Relaxed structures: P41212 TeO2(101) on I4/mmm CaO2(001)

1 cell of TeO2(101) on 4 of CaO2(001), with [010] along [110]; the film is strained by +3.1% and −3.1% in the plane and +0.5% along its normal. The learned potential PET-MAD placed the film on the substrate, for up to three pairs of terminations. DFT then relaxed up to 6 Å on each side of the interface, with the rest of the substrate held and the rest of the film rigid, and the same atoms of each slab alone.

The strained slab of P41212 TeO2(101) alone (40 O and 20 Te atoms), relaxed in r2SCAN+rVV10:
60
Lattice="3.2731 3.2731 0 -6.5462 6.5462 0 0 0 33.6" pbc="T T F"
O -0.161 3.136 7.284
Te 1.672 2.559 7.378
O -2.831 8.144 7.418
O -1.652 5.422 7.812
Te -2.021 3.595 8.094
O -5.24 7.602 8.446
O 1.932 3.791 8.855
Te -2.367 7.105 8.894
O -3.793 4.221 9.076
O -1.331 3.344 9.842
Te 0.113 0.78 10.123
O -2.479 8.873 10.151
Te -0.542 4.689 11.308
O 1.942 3.307 11.473
O -2.205 5.545 11.47
O -4.376 7.164 11.964
Te -4.161 5.311 12.3
O -0.683 3.2 12.455
O -0.061 5.902 12.988
Te 2.027 2.41 13.137
O -2.675 8.711 13.459
O -1.002 1.037 14.009
O -3.341 5.254 14.013
Te -1.85 2.741 14.151
Te -2.437 6.571 15.382
O 0.111 5.144 15.536
O -4.09 7.496 15.571
O 0.287 2.487 16.061
Te 0.528 0.629 16.381
O -2.537 5.053 16.52
O -1.915 7.755 17.053
Te 0.174 4.263 17.202
O 2.018 4.018 17.524
O -2.855 2.891 18.074
O -5.194 7.107 18.077
Te -3.703 4.594 18.216
Te -4.291 8.424 19.447
O 0.603 2.803 19.635
O -1.743 6.997 19.601
O -1.567 4.34 20.125
Te -1.325 2.482 20.446
O -4.39 6.906 20.584
O 2.778 3.062 21.117
Te -1.679 6.116 21.266
O 0.179 5.904 21.606
O -0.436 2.384 22.122
O -4.706 4.795 22.141
Te -5.568 6.46 22.298
O -1.404 4.529 23.432
Te 0.325 3.835 23.465
O -3.666 8.947 23.741
O -2.788 6.474 24.506
O 0.064 2.367 24.729
Te -3.173 4.618 24.692
O 0.588 5.057 25.139
Te -3.419 8.238 25.495
O -4.861 5.332 25.785
Te -1.171 2.129 26.225
O -2.112 4.164 26.17
O 2.651 3.551 26.322
